Relaxed structures from a DFT study of interstitial Li at the threading mixed (a+c) dislocation in GaN (P63mc)

They can include metastable forms and reference structures, such as a clean host or a free molecule. Learned potentials proposed many of the starting structures, and made any amorphous part.

The defect in the dipole's cell (Ga336LiN336, net moment 1 μB), relaxed in r2SCAN:
673
Lattice="19.2073 -19.3712 2.4399 18.9034 19.3712 -3.2153 0 0 10.3674" pbc="T T T"
N 13.81 11.973 -1.997
N 21.732 9.21 -1.759
N 17.02 11.964 -1.78
N 23.366 11.991 -1.772
N 20.215 11.972 -1.712
N 15.669 14.809 -1.665
N 18.827 14.753 -1.588
N 21.976 14.758 -1.598
Ga 28.047 7.447 -1.524
Ga 13.728 10.099 -1.468
Ga 26.463 10.161 -1.372
N 20.664 17.537 -1.385
N 17.493 17.566 -1.372
Ga 15.316 7.261 -1.338
Ga 26.616 4.72 -1.16
Ga 24.919 7.424 -1.211
Ga 16.933 10.092 -1.211
Ga 23.319 10.155 -1.166
Ga 15.421 12.923 -1.199
Ga 24.962 12.915 -1.169
Ga 18.562 7.336 -1.117
Ga 21.765 7.385 -1.081
Ga 20.143 10.123 -1.114
Ga 18.632 12.888 -1.061
Ga 21.813 12.904 -1.053
Ga 23.497 4.656 -0.963
Ga 28.582 2.089 -0.853
Ga 20.326 4.61 -0.921
Ga 17.271 15.687 -0.911
Ga 20.429 15.672 -0.885
Ga 25.413 1.942 -0.755
Ga 22.265 1.874 -0.674
Ga 19.116 18.452 -0.664
Ga 35.349 0.964 -0.6
Ga 32.201 1.23 -0.626
Ga 19.113 1.824 -0.644
N 32.568 4.771 -0.391
N 7.088 4.653 -0.262
Ga 12.84 0.541 -0.124
Ga 34.166 3.766 -0.12
N 10.361 4.583 -0.087
Ga 9.883 0.846 0.045
N 8.87 7.411 -0.04
Ga 3.583 0.925 0.078
Ga 6.741 0.919 0.06
N 29.552 4.802 0.237
N 10.545 10.223 0.151
Ga 16.765 -3.801 0.297
Ga 5.452 3.704 0.281
N 12.128 7.318 0.266
Ga 8.659 3.672 0.351
N 13.736 4.396 0.439
N 27.984 7.473 0.415
Ga 7.215 6.482 0.468
N 13.767 10.114 0.506
N 31.865 -4.588 0.638
Ga 11.93 3.575 0.581
N 15.346 7.253 0.633
N 26.416 10.185 0.572
N 12.198 -4.776 0.722
Ga 31.184 4.081 0.694
Ga 10.43 6.418 0.672
N 24.894 7.421 0.734
Ga 15.39 -6.594 0.82
N 26.586 4.698 0.781
N 18.575 7.319 0.845
N 16.946 10.098 0.755
N 20.137 10.128 0.843
N 23.293 10.167 0.783
N 15.435 12.939 0.776
N 24.915 12.949 0.779
N 10.648 -7.442 0.88
N 17.119 4.493 0.932
Ga 29.609 6.606 0.863
N 21.762 7.375 0.872
Ga 12.094 9.193 0.932
N 18.619 12.909 0.899
N 21.782 12.929 0.9
Ga 31.413 -6.379 0.974
N 20.347 4.579 1.037
N 23.503 4.634 0.986
N 17.245 15.725 1.049
N 33.515 -1.7 1.079
N 28.63 2.019 1.097
Ga 13.681 6.279 1.06
Ga 28.027 9.273 1.052
N 20.387 15.708 1.069
N 7.566 -7.389 1.241
Ga 13.838 -4.063 1.179
N 25.44 1.907 1.199
Ga 13.803 11.942 1.214
Ga 12.279 -6.588 1.329
N 9.235 -4.668 1.273
N 30.278 -0.518 1.347
N 32.241 1.303 1.315
N 15.986 1.644 1.343
N 19.136 1.781 1.313
N 22.29 1.843 1.282
Ga 26.506 6.537 1.293
Ga 15.32 9.127 1.257
Ga 24.893 9.249 1.342
N 19.076 18.493 1.29
Ga 33.299 -3.598 1.436
N 35.369 1.012 1.359
Ga 28.191 3.846 1.364
Ga 16.967 6.38 1.428
Ga 18.542 9.181 1.445
Ga 17 11.951 1.436
Ga 10.7 -9.245 1.492
N 6.187 -4.608 1.514
N 24.161 -0.904 1.544
N 27.255 -0.773 1.471
Ga 23.373 6.485 1.509
Ga 21.738 9.22 1.472
Ga 20.201 11.966 1.516
Ga 23.368 11.989 1.463
N 11.198 -1.984 1.565
N 21.023 -0.958 1.614
Ga 15.571 3.517 1.578
Ga 25.117 3.757 1.64
Ga 20.198 6.444 1.555
Ga 18.795 14.736 1.641
Ga 21.954 14.745 1.635
Ga 15.632 14.771 1.56
N 8.068 -1.846 1.697
N 14.742 -1.363 1.693
N 17.863 -1.053 1.699
Ga 18.793 3.649 1.734
Ga 21.98 3.703 1.743
Ga 9.176 -6.506 1.783
N 26.082 -3.65 1.836
N 29.179 -3.431 1.758
N 4.919 -1.828 1.787
Ga 35.163 -0.869 1.802
N 12.818 0.574 1.805
N 34.142 3.847 1.814
Ga 20.637 17.516 1.843
Ga 10.836 -3.823 1.852
N 22.943 -3.704 1.872
Ga 32.091 -0.634 1.874
Ga 27.098 1.087 1.899
Ga 17.471 17.536 1.853
N 19.821 -3.748 1.98
N 3.609 0.947 2.033
N 6.766 0.946 2.014
N 9.897 0.889 1.996
Ga 20.768 0.915 2.04
Ga 23.923 0.967 1.979
Ga 30.346 1.451 1.964
N 23.076 -14.721 2.137
N 24.795 -6.463 2.113
Ga 7.786 -3.705 2.148
Ga 28.923 -1.611 2.121
Ga 17.639 0.833 2.086
Ga 33.847 1.99 2.129
N 19.904 -14.727 2.201
N 23.263 -9.23 2.242
N 21.601 -6.493 2.151
N 16.741 -3.883 2.232
Ga 25.797 -1.768 2.246
Ga 14.639 0.58 2.244
N 5.478 3.728 2.238
N 21.63 -11.985 2.268
N 24.832 -11.962 2.257
N 20.085 -9.256 2.343
N 26.489 -9.19 2.314
N 18.458 -6.545 2.348
N 28.06 -6.403 2.262
Ga 4.669 -3.688 2.284
Ga 22.65 -1.833 2.313
N 8.69 3.708 2.314
N 16.782 -14.672 2.386
N 18.472 -11.98 2.427
Ga 19.508 -1.883 2.403
Ga 12.868 -1.397 2.403
Ga 9.71 -0.998 2.395
N 7.239 6.5 2.429
Ga 27.799 -4.469 2.53
Ga 16.363 -2.038 2.517
Ga 3.373 -0.918 2.522
Ga 6.537 -0.924 2.472
N 11.961 3.604 2.538
N 31.065 3.76 2.506
Ga 19.624 -18.451 2.558
N 16.933 -9.266 2.606
Ga 21.43 -4.628 2.64
Ga 24.566 -4.583 2.567
N 10.465 6.438 2.639
Ga 21.483 -15.682 2.74
N 15.336 -11.947 2.743
Ga 11.559 1.706 2.726
Ga 8.389 1.826 2.744
Ga 5.223 1.858 2.733
Ga 18.341 -15.684 2.849
Ga 23.22 -7.374 2.805
N 15.332 -6.566 2.758
Ga 18.353 -4.691 2.83
Ga 2.058 1.849 2.759
N 29.548 6.542 2.8
Ga 20.063 -12.924 2.942
Ga 23.226 -12.903 2.858
Ga 21.691 -10.157 2.926
Ga 24.874 -10.116 2.904
Ga 20.072 -7.419 2.925
Ga 26.438 -7.308 2.857
N 31.444 -6.378 2.949
Ga 32.674 4.673 2.857
N 12.127 9.196 2.907
N 13.788 -9.246 3.001
N 13.717 -3.777 2.996
Ga 7.105 4.625 2.959
N 13.736 6.293 3.038
N 27.977 9.243 2.992
Ga 18.547 -10.173 3.107
Ga 28.09 -10.096 3.055
Ga 10.361 4.538 3.125
Ga 16.937 -12.899 3.174
N 12.208 -11.9 3.186
Ga 16.958 -7.45 3.219
Ga 29.696 -7.261 3.211
N 26.451 6.494 3.236
Ga 8.853 7.394 3.176
N 15.35 9.13 3.227
N 13.83 11.964 3.181
N 12.216 -6.528 3.268
Ga 15.302 -4.729 3.316
N 28.094 3.754 3.303
N 24.865 9.233 3.287
Ga 15.412 -10.154 3.437
N 10.643 -9.209 3.433
N 33.309 -3.549 3.385
N 16.993 6.363 3.393
N 18.556 9.178 3.405
N 21.731 9.211 3.424
Ga 10.494 10.207 3.362
N 17.023 11.963 3.401
N 23.366 11.991 3.411
N 15.529 3.519 3.524
Ga 29.698 4.747 3.481
N 20.189 6.422 3.51
N 23.341 6.455 3.458
Ga 12.081 7.295 3.475
N 20.215 11.973 3.472
N 15.629 14.8 3.52
Ga 13.832 -12.813 3.583
N 25.053 3.708 3.585
N 18.812 14.754 3.598
N 21.971 14.758 3.587
Ga 13.838 -7.453 3.662
N 9.115 -6.462 3.725
N 18.758 3.618 3.693
N 21.933 3.663 3.696
Ga 13.758 4.413 3.669
Ga 28.047 7.449 3.659
Ga 13.728 10.091 3.732
Ga 31.831 -4.668 3.793
N 10.738 -3.737 3.786
N 35.133 -0.83 3.758
N 32.081 -0.627 3.816
Ga 15.316 7.259 3.848
Ga 26.463 10.162 3.812
N 20.66 17.537 3.798
N 17.486 17.562 3.81
Ga 12.27 -10.114 3.859
N 23.862 0.918 3.935
N 27.033 1.044 3.856
N 30.282 1.341 3.905
Ga 12.349 -4.73 3.969
N 17.592 0.79 4.035
N 20.715 0.866 3.993
Ga 26.616 4.722 4.023
Ga 24.919 7.425 3.972
Ga 16.934 10.09 3.974
Ga 23.319 10.156 4.018
Ga 15.431 12.912 4
Ga 24.962 12.916 4.015
Ga 10.716 -7.42 4.125
N 7.718 -3.654 4.093
N 28.843 -1.613 4.083
N 33.842 2.065 4.079
Ga 17.08 4.543 4.147
Ga 18.562 7.335 4.068
Ga 21.765 7.386 4.103
Ga 20.143 10.123 4.071
Ga 18.632 12.887 4.126
Ga 21.813 12.904 4.131
N 4.615 -3.646 4.233
N 25.738 -1.818 4.206
N 14.6 0.55 4.176
Ga 23.495 4.658 4.22
N 22.592 -1.886 4.267
Ga 33.495 -1.744 4.31
N 12.812 -1.322 4.338
Ga 28.582 2.097 4.329
Ga 20.325 4.61 4.263
Ga 17.252 15.686 4.278
Ga 20.421 15.672 4.3
N 19.453 -1.94 4.357
N 6.479 -0.875 4.427
N 9.65 -0.943 4.354
Ga 25.405 1.951 4.427
N 19.647 -18.422 4.513
Ga 7.592 -7.388 4.483
Ga 9.266 -4.693 4.518
N 24.504 -4.637 4.523
N 27.687 -4.57 4.497
N 16.358 -2.119 4.466
N 3.323 -0.876 4.476
Ga 19.111 1.825 4.539
Ga 22.261 1.876 4.51
Ga 19.112 18.45 4.521
N 21.366 -4.676 4.589
Ga 30.286 -0.517 4.607
Ga 35.348 0.962 4.583
Ga 32.2 1.227 4.553
Ga 15.965 1.718 4.566
N 21.502 -15.66 4.694
Ga 27.217 -0.705 4.71
N 11.496 1.794 4.684
N 2.011 1.89 4.712
N 5.18 1.9 4.688
N 8.35 1.877 4.7
N 18.347 -15.652 4.799
N 23.237 -12.888 4.813
N 23.192 -7.397 4.761
N 26.436 -7.335 4.825
N 18.268 -4.753 4.773
Ga 6.18 -4.623 4.752
Ga 11.145 -2.072 4.8
Ga 21 -0.919 4.843
Ga 24.134 -0.866 4.775
N 32.572 4.774 4.793
N 20.056 -12.909 4.892
N 21.675 -10.158 4.877
N 24.88 -10.116 4.863
N 20.021 -7.443 4.872
Ga 8.037 -1.879 4.925
Ga 14.714 -1.284 4.932
Ga 17.844 -0.993 4.922
N 7.088 4.654 4.922
N 28.118 -10.097 5.023
Ga 4.891 -1.849 5.016
N 16.909 -12.877 5.115
N 18.51 -10.175 5.052
Ga 22.912 -3.671 5.103
Ga 26.023 -3.616 5.058
Ga 28.884 -3.247 5.061
Ga 12.84 0.541 5.059
Ga 34.166 3.764 5.063
N 10.361 4.585 5.097
N 8.871 7.415 5.145
N 16.886 -7.483 5.161
N 29.745 -7.267 5.187
Ga 19.805 -3.711 5.215
Ga 9.883 0.847 5.229
Ga 6.741 0.919 5.244
Ga 18.102 -17.515 5.268
Ga 24.769 -6.432 5.34
N 15.178 -4.823 5.251
Ga 3.583 0.925 5.262
N 10.542 10.236 5.337
Ga 19.955 -14.761 5.436
Ga 23.111 -14.747 5.366
N 15.355 -10.172 5.378
Ga 21.596 -6.467 5.383
N 29.551 4.806 5.419
N 13.766 -12.853 5.522
Ga 21.658 -11.994 5.502
Ga 24.84 -11.969 5.483
Ga 23.266 -9.218 5.472
Ga 26.471 -9.179 5.534
Ga 28.011 -6.36 5.483
Ga 16.762 -3.802 5.481
Ga 5.452 3.704 5.464
Ga 8.659 3.673 5.535
N 12.128 7.325 5.45
Ga 16.856 -14.723 5.627
Ga 20.11 -9.247 5.58
N 13.76 -7.489 5.601
Ga 18.477 -6.517 5.589
N 31.696 -4.552 5.644
N 13.735 4.4 5.623
N 27.983 7.474 5.599
Ga 18.523 -11.998 5.666
Ga 7.216 6.483 5.653
N 13.754 10.149 5.699
N 12.206 -10.143 5.798
Ga 16.98 -9.277 5.848
Ga 11.93 3.577 5.765
N 15.342 7.263 5.818
N 26.416 10.185 5.755
N 12.197 -4.776 5.906
Ga 31.185 4.089 5.873
Ga 10.43 6.421 5.856
N 24.893 7.422 5.917
N 16.944 10.103 5.938
Ga 15.402 -11.984 5.985
Ga 15.39 -6.594 6.004
N 26.585 4.7 5.964
Ga 29.609 6.608 6.048
N 18.573 7.321 6.029
N 20.135 10.129 6.026
N 23.292 10.167 5.967
N 15.429 12.946 5.965
N 24.914 12.949 5.963
N 10.648 -7.441 6.064
Ga 31.424 -6.43 6.085
N 17.117 4.497 6.116
N 21.761 7.376 6.056
Ga 12.093 9.204 6.118
N 18.615 12.909 6.084
N 21.78 12.928 6.084
Ga 13.845 -9.278 6.245
N 20.346 4.581 6.221
N 23.501 4.636 6.17
Ga 13.68 6.284 6.244
Ga 28.027 9.274 6.236
N 17.233 15.725 6.232
N 33.499 -1.714 6.264
N 28.629 2.021 6.279
N 20.383 15.708 6.253
Ga 12.277 -11.939 6.429
N 7.565 -7.389 6.424
Ga 13.837 -4.063 6.363
N 25.434 1.913 6.382
Ga 15.31 9.146 6.44
Ga 13.756 12.017 6.399
Ga 12.278 -6.587 6.513
N 9.234 -4.667 6.456
N 30.274 -0.524 6.529
N 35.366 1.007 6.542
N 32.241 1.301 6.495
N 15.985 1.645 6.527
N 19.135 1.782 6.497
N 22.287 1.845 6.465
Ga 28.191 3.85 6.548
Ga 26.505 6.539 6.477
Ga 24.892 9.249 6.526
N 19.076 18.493 6.474
Ga 33.248 -3.62 6.596
N 27.238 -0.753 6.649
Ga 16.964 6.385 6.612
Ga 18.538 9.183 6.629
Ga 16.99 11.956 6.623
Ga 23.367 11.989 6.646
Ga 10.7 -9.244 6.675
N 6.185 -4.608 6.698
N 11.197 -1.984 6.749
N 24.152 -0.9 6.726
Ga 20.196 6.445 6.739
Ga 23.372 6.487 6.693
Ga 21.736 9.221 6.656
Ga 20.198 11.967 6.7
Ga 15.598 14.781 6.742
N 21.019 -0.956 6.797
Ga 15.571 3.518 6.762
Ga 25.114 3.761 6.826
Ga 18.786 14.737 6.823
Ga 21.952 14.745 6.818
N 28.986 -3.349 6.889
N 8.068 -1.846 6.881
N 14.741 -1.363 6.877
N 17.862 -1.053 6.882
Ga 18.792 3.651 6.918
Ga 21.979 3.705 6.927
Ga 9.176 -6.505 6.966
Ga 10.835 -3.823 7.036
N 26.041 -3.646 7.012
N 4.917 -1.828 6.971
Ga 35.156 -0.876 6.986
N 12.818 0.574 6.988
N 34.141 3.844 6.998
Ga 17.471 17.535 7.036
Ga 20.637 17.516 7.026
Li 30.51 -4.292 7.069
N 22.93 -3.702 7.055
Ga 32.089 -0.625 7.062
Ga 27.09 1.104 7.09
N 18.056 -17.466 7.222
N 19.816 -3.748 7.164
N 3.608 0.947 7.217
N 6.765 0.946 7.197
N 9.896 0.889 7.18
Ga 20.767 0.916 7.224
Ga 23.92 0.971 7.164
Ga 30.354 1.474 7.152
N 23.077 -14.72 7.32
N 21.599 -6.493 7.335
N 24.79 -6.46 7.299
Ga 7.785 -3.705 7.332
Ga 17.639 0.834 7.269
Ga 33.848 1.989 7.313
N 19.904 -14.727 7.385
N 24.832 -11.961 7.441
N 23.262 -9.231 7.426
N 28.052 -6.37 7.445
N 16.739 -3.883 7.416
Ga 25.785 -1.758 7.431
Ga 28.897 -1.536 7.362
Ga 14.639 0.58 7.428
N 5.478 3.728 7.422
N 21.63 -11.985 7.452
N 20.085 -9.257 7.527
N 26.49 -9.186 7.497
N 18.457 -6.545 7.532
Ga 4.666 -3.688 7.468
Ga 22.645 -1.831 7.499
N 8.69 3.708 7.498
N 16.782 -14.672 7.57
N 18.472 -11.98 7.611
Ga 19.506 -1.883 7.587
Ga 12.867 -1.397 7.587
Ga 9.709 -0.998 7.579
N 7.24 6.501 7.613
Ga 19.624 -18.451 7.742
Ga 16.362 -2.038 7.701
Ga 3.371 -0.918 7.706
Ga 6.536 -0.924 7.656
N 11.961 3.604 7.722
N 31.063 3.754 7.682
N 16.933 -9.266 7.79
Ga 21.422 -4.628 7.825
Ga 24.543 -4.582 7.763
Ga 27.706 -4.458 7.77
N 10.466 6.438 7.822
Ga 21.483 -15.682 7.924
N 15.337 -11.946 7.927
N 15.332 -6.566 7.942
Ga 11.559 1.706 7.91
Ga 2.057 1.848 7.942
Ga 8.388 1.826 7.927
Ga 5.222 1.858 7.917
Ga 18.34 -15.684 8.033
Ga 23.227 -12.902 8.042
Ga 23.217 -7.375 7.991
Ga 26.437 -7.306 8.042
Ga 18.35 -4.692 8.015
Ga 32.673 4.668 8.041
N 29.548 6.539 7.985
Ga 20.063 -12.925 8.126
Ga 21.691 -10.157 8.11
Ga 24.875 -10.114 8.088
Ga 20.071 -7.419 8.109
N 31.411 -6.281 8.075
Ga 7.105 4.626 8.143
N 12.128 9.194 8.09
Ga 28.091 -10.089 8.242
N 13.788 -9.246 8.185
N 13.717 -3.777 8.18
N 13.737 6.293 8.222
N 27.978 9.242 8.176
Ga 18.547 -10.174 8.291
Ga 10.361 4.538 8.309
Ga 16.937 -12.9 8.357
N 12.209 -11.899 8.37
Ga 16.957 -7.45 8.403
Ga 29.719 -7.238 8.395
N 26.451 6.492 8.42
Ga 8.856 7.397 8.36
N 15.351 9.13 8.408
N 12.216 -6.528 8.452
Ga 15.301 -4.729 8.5
N 28.093 3.75 8.487
N 24.865 9.232 8.471
Ga 10.503 10.217 8.542
Ga 15.412 -10.154 8.621
N 10.643 -9.209 8.616
N 33.277 -3.541 8.563
N 16.993 6.364 8.576
N 23.341 6.454 8.642
N 18.556 9.178 8.589
N 15.529 3.519 8.707
Ga 29.698 4.743 8.666
N 20.189 6.421 8.694
Ga 12.082 7.295 8.658
Ga 13.834 -12.811 8.767
Ga 13.837 -7.453 8.845
N 25.055 3.704 8.771
N 9.114 -6.462 8.909
N 35.139 -0.825 8.94
N 18.759 3.618 8.876
N 21.934 3.662 8.88
Ga 13.759 4.413 8.853
Ga 12.27 -10.113 9.043
N 10.737 -3.737 8.97
N 32.088 -0.616 9.001
N 27.04 1.028 9.046
N 23.865 0.916 9.12
N 30.284 1.343 9.089
Ga 12.349 -4.73 9.152
Ga 31.682 -4.457 9.187
N 17.593 0.79 9.219
N 20.717 0.866 9.177
Ga 10.715 -7.42 9.309
N 7.717 -3.654 9.277
N 28.867 -1.648 9.299
N 33.843 2.067 9.264
Ga 17.08 4.543 9.33
N 4.613 -3.646 9.417
N 25.748 -1.82 9.387
N 14.601 0.55 9.36
N 19.456 -1.94 9.541
N 22.598 -1.885 9.452
Ga 33.501 -1.739 9.486
N 12.813 -1.323 9.522
N 9.65 -0.944 9.538
N 16.36 -2.119 9.649
N 6.478 -0.876 9.611
N 19.645 -18.424 9.697
Ga 7.592 -7.388 9.666
Ga 9.265 -4.693 9.701
N 24.533 -4.625 9.716
N 27.733 -4.546 9.724
N 3.323 -0.876 9.659
N 21.375 -4.673 9.774
Ga 30.29 -0.521 9.792
Ga 15.966 1.718 9.75
N 21.502 -15.66 9.877
N 23.197 -7.393 9.945
Ga 6.179 -4.622 9.935
Ga 27.249 -0.744 9.902
N 11.496 1.793 9.867
N 2.011 1.89 9.896
N 5.18 1.899 9.871
N 8.35 1.876 9.883
N 18.346 -15.654 9.982
N 23.237 -12.887 9.996
N 24.883 -10.114 10.046
N 26.444 -7.334 10.007
N 18.272 -4.752 9.957
Ga 11.146 -2.072 9.983
Ga 21.004 -0.92 10.027
Ga 24.146 -0.87 9.959
N 20.056 -12.909 10.076
N 21.677 -10.156 10.061
N 20.024 -7.441 10.056
Ga 8.037 -1.879 10.109
Ga 14.715 -1.284 10.116
Ga 17.846 -0.993 10.106
N 18.511 -10.175 10.235
N 28.123 -10.092 10.209
Ga 29.206 -3.402 10.236
Ga 4.89 -1.849 10.2
N 16.908 -12.877 10.299
N 16.887 -7.483 10.345
Ga 22.929 -3.671 10.288
Ga 26.081 -3.608 10.256
N 29.77 -7.251 10.375
N 15.18 -4.823 10.435
Ga 19.811 -3.71 10.399
Ga 18.1 -17.517 10.451
Ga 23.111 -14.747 10.55
Ga 24.779 -6.427 10.522
Ga 19.955 -14.762 10.619
N 15.355 -10.173 10.562
Ga 21.6 -6.466 10.566
N 13.765 -12.857 10.707
Ga 21.659 -11.994 10.685
Ga 24.84 -11.968 10.666
Ga 23.268 -9.216 10.656
Ga 26.474 -9.176 10.719
Ga 28.027 -6.356 10.663
Ga 16.855 -14.724 10.81
Ga 20.111 -9.247 10.763
N 13.761 -7.489 10.784
Ga 18.478 -6.517 10.772
Ga 18.523 -11.998 10.85
N 12.206 -10.144 10.982
Ga 16.98 -9.278 11.032
Ga 15.401 -11.985 11.169
Ga 13.845 -9.278 11.429
Ga 12.277 -11.941 11.613
N 18.057 -17.465 12.405
